Relaxed structures from a DFT study of these cases:
- pentakis(dimethylamido)tantalum adsorbed on a full inhibitor layer of aniline (bound by aniline → C6H6N* + ½ H2; 1.9 per nm²) on bare Ru(0001)
- the reaction Ta(NMe2)5 → C10H29N5Ta* + H* (by C-H scission; Ta(NMe2)5 = pentakis(dimethylamido)tantalum) at a full inhibitor layer of aniline (bound by aniline → C6H6N* + ½ H2; 1.9 per nm²) on bare Ru(0001)
- the reaction [C6H5N]H* + Ta(NMe2)5 → [C6H5N]Ta(NMe2)4* + HNMe2 (Ta(NMe2)5 = pentakis(dimethylamido)tantalum) at a full inhibitor layer of aniline (bound by aniline → C6H6N* + ½ H2; 1.9 per nm²) on bare Ru(0001)
- the reaction Ta(NMe2)5 → Ta(NMe2)4* + NMe2* (Ta(NMe2)5 = pentakis(dimethylamido)tantalum) at a full inhibitor layer of aniline (bound by aniline → C6H6N* + ½ H2; 1.9 per nm²) on bare Ru(0001)
- pentakis(dimethylamido)tantalum adsorbed on a full inhibitor layer of aniline (bound by aniline → C6H6N* + ½ H2; 1.9 per nm²), less one molecule per cell, on bare Ru(0001)
- the reaction Ta(NMe2)5 → C10H29N5Ta* + H* (by C-H scission; Ta(NMe2)5 = pentakis(dimethylamido)tantalum) at a full inhibitor layer of aniline (bound by aniline → C6H6N* + ½ H2; 1.9 per nm²), less one molecule per cell, on bare Ru(0001)
- the reaction Ta(NMe2)5 → Ta(NMe2)4* + NMe2* (Ta(NMe2)5 = pentakis(dimethylamido)tantalum) at a full inhibitor layer of aniline (bound by aniline → C6H6N* + ½ H2; 1.9 per nm²), less one molecule per cell, on bare Ru(0001)
- the reaction [C6H5N]H* + Ta(NMe2)5 → [C6H5N]Ta(NMe2)4* + HNMe2 (Ta(NMe2)5 = pentakis(dimethylamido)tantalum) at a full inhibitor layer of aniline (bound by aniline → C6H6N* + ½ H2; 1.9 per nm²), less one molecule per cell, on bare Ru(0001)

They can include metastable forms and reference structures, such as a clean host or a free molecule. Learned potentials proposed many of the starting structures, and made any amorphous part.

A slab (C20H35N6Ru100Ta), relaxed in r2SCAN+rVV10 with the first 50 atoms held:
162
Lattice="13.485 0 0 -6.7425 11.6784 0 0 0 27.5" pbc="T T F"
Ru 0 1.557 6
Ru 2.697 1.557 6
Ru 5.394 1.557 6
Ru 8.091 1.557 6
Ru 10.788 1.557 6
Ru -1.349 3.893 6
Ru 1.348 3.893 6
Ru 4.045 3.893 6
Ru 6.742 3.893 6
Ru 9.439 3.893 6
Ru -2.697 6.229 6
Ru 0 6.229 6
Ru 2.697 6.229 6
Ru 5.394 6.229 6
Ru 8.091 6.229 6
Ru -4.046 8.564 6
Ru -1.349 8.564 6
Ru 1.348 8.564 6
Ru 4.045 8.564 6
Ru 6.742 8.564 6
Ru -5.394 10.9 6
Ru -2.697 10.9 6
Ru 0 10.9 6
Ru 2.697 10.9 6
Ru 5.394 10.9 6
Ru 1.348 0.779 8.126
Ru 4.045 0.779 8.126
Ru 6.742 0.779 8.126
Ru 9.439 0.779 8.126
Ru 12.136 0.779 8.126
Ru 0 3.114 8.126
Ru 2.697 3.114 8.126
Ru 5.394 3.114 8.126
Ru 8.091 3.114 8.126
Ru 10.788 3.114 8.126
Ru -1.349 5.45 8.126
Ru 1.348 5.45 8.126
Ru 4.045 5.45 8.126
Ru 6.742 5.45 8.126
Ru 9.439 5.45 8.126
Ru -2.697 7.786 8.126
Ru 0 7.786 8.126
Ru 2.697 7.786 8.126
Ru 5.394 7.786 8.126
Ru 8.091 7.786 8.126
Ru -4.046 10.121 8.126
Ru -1.349 10.121 8.126
Ru 1.348 10.121 8.126
Ru 4.045 10.121 8.126
Ru 6.742 10.121 8.126
Ru 2.692 1.561 10.248
Ru 1.346 3.897 10.241
Ru 4.051 3.891 10.244
Ru 6.744 3.881 10.25
Ru 9.442 3.9 10.244
Ru 2.695 6.234 10.243
Ru 5.39 6.23 10.221
Ru -1.35 8.556 10.244
Ru 4.041 8.567 10.238
Ru 6.745 8.56 10.246
Ru -2.699 10.907 10.224
Ru 5.397 10.905 10.248
Ru 5.404 1.547 10.278
Ru 8.106 1.541 10.274
Ru 10.785 1.546 10.259
Ru -0.004 1.563 10.265
Ru -1.343 3.892 10.261
Ru -2.696 6.231 10.259
Ru 0.002 6.226 10.257
Ru 8.089 6.234 10.257
Ru -4.044 8.562 10.264
Ru 1.348 8.563 10.252
Ru -5.389 10.904 10.251
Ru 0.005 10.911 10.265
Ru 2.699 10.918 10.261
Ru 1.313 0.816 12.316
Ru 4.028 0.836 12.336
Ru 12.177 0.757 12.299
Ru 0.036 3.124 12.304
Ru 2.652 3.139 12.278
Ru 5.403 3.122 12.295
Ru 8.11 3.124 12.269
Ru 10.806 3.137 12.301
Ru 1.318 5.443 12.296
Ru 4.022 5.438 12.329
Ru 6.775 5.408 12.323
Ru -1.338 5.468 12.308
Ru 9.482 5.452 12.283
Ru -2.671 7.732 12.306
Ru 0.028 7.75 12.292
Ru 2.656 7.796 12.289
Ru 5.38 7.825 12.308
Ru -4.055 10.125 12.326
Ru -1.323 10.094 12.301
Ru 1.384 10.087 12.282
Ru 4.061 10.135 12.276
Ru 6.722 10.153 12.28
Ru 6.789 0.788 12.404
Ru 9.476 0.778 12.437
Ru 8.096 7.794 12.353
H 10.763 2.873 14.277
C 5.385 0.014 14.411
C 2.895 0.108 14.421
C 5.585 4.762 14.383
C 4.267 6.83 14.427
C 6.755 6.97 14.432
C 5.465 7.633 14.44
C -2.729 9.602 14.422
C -1.438 10.241 14.429
N 6.608 0.644 14.527
C 4.16 0.785 14.471
C 4.303 5.407 14.474
C 6.801 5.524 14.457
N 7.891 7.723 14.492
H 1.625 9.782 14.525
C -3.939 10.355 14.482
H 8.972 3.088 14.558
H 5.631 3.697 14.629
H 2.005 0.684 14.687
H 11.763 0.848 14.683
N 9.64 1.073 14.679
H 3.33 7.3 14.709
H -2.765 8.547 14.701
C 9.853 2.5 14.846
H 7.713 5.071 14.829
H 8.676 7.124 14.754
H -0.6 9.698 14.849
H -4.839 9.874 14.847
H 4.217 1.789 14.878
H 3.455 4.861 14.872
H 5.436 8.626 14.877
H 4.112 11.042 15.013
C 10.863 0.439 15.187
H 3.121 9.192 15.225
C 2.077 9.433 15.466
H 1.557 8.502 15.743
H 10.115 2.767 15.882
Ta 7.811 0.456 16.047
H 7.008 3.468 16.022
H 10.995 0.63 16.267
N 1.984 10.439 16.488
C 7.573 3.413 16.947
H 8.382 4.158 16.907
N 8.09 2.082 17.131
H -1.792 9.954 17.248
H -0.094 9.466 17.294
N -0.404 11.547 17.317
H 4.355 0.595 17.41
H 5.606 1.828 17.593
H 3.622 9.943 17.721
C 2.524 9.981 17.749
C -0.805 10.199 17.668
C 5.349 0.798 17.835
H 6.904 3.702 17.771
H 2.165 8.969 17.978
C 8.735 1.926 18.419
H 9.21 0.948 18.509
H 9.522 2.68 18.551
H 2.215 10.63 18.568
H -0.885 10.087 18.76
H 5.256 0.709 18.928
H 8.015 2.034 19.242
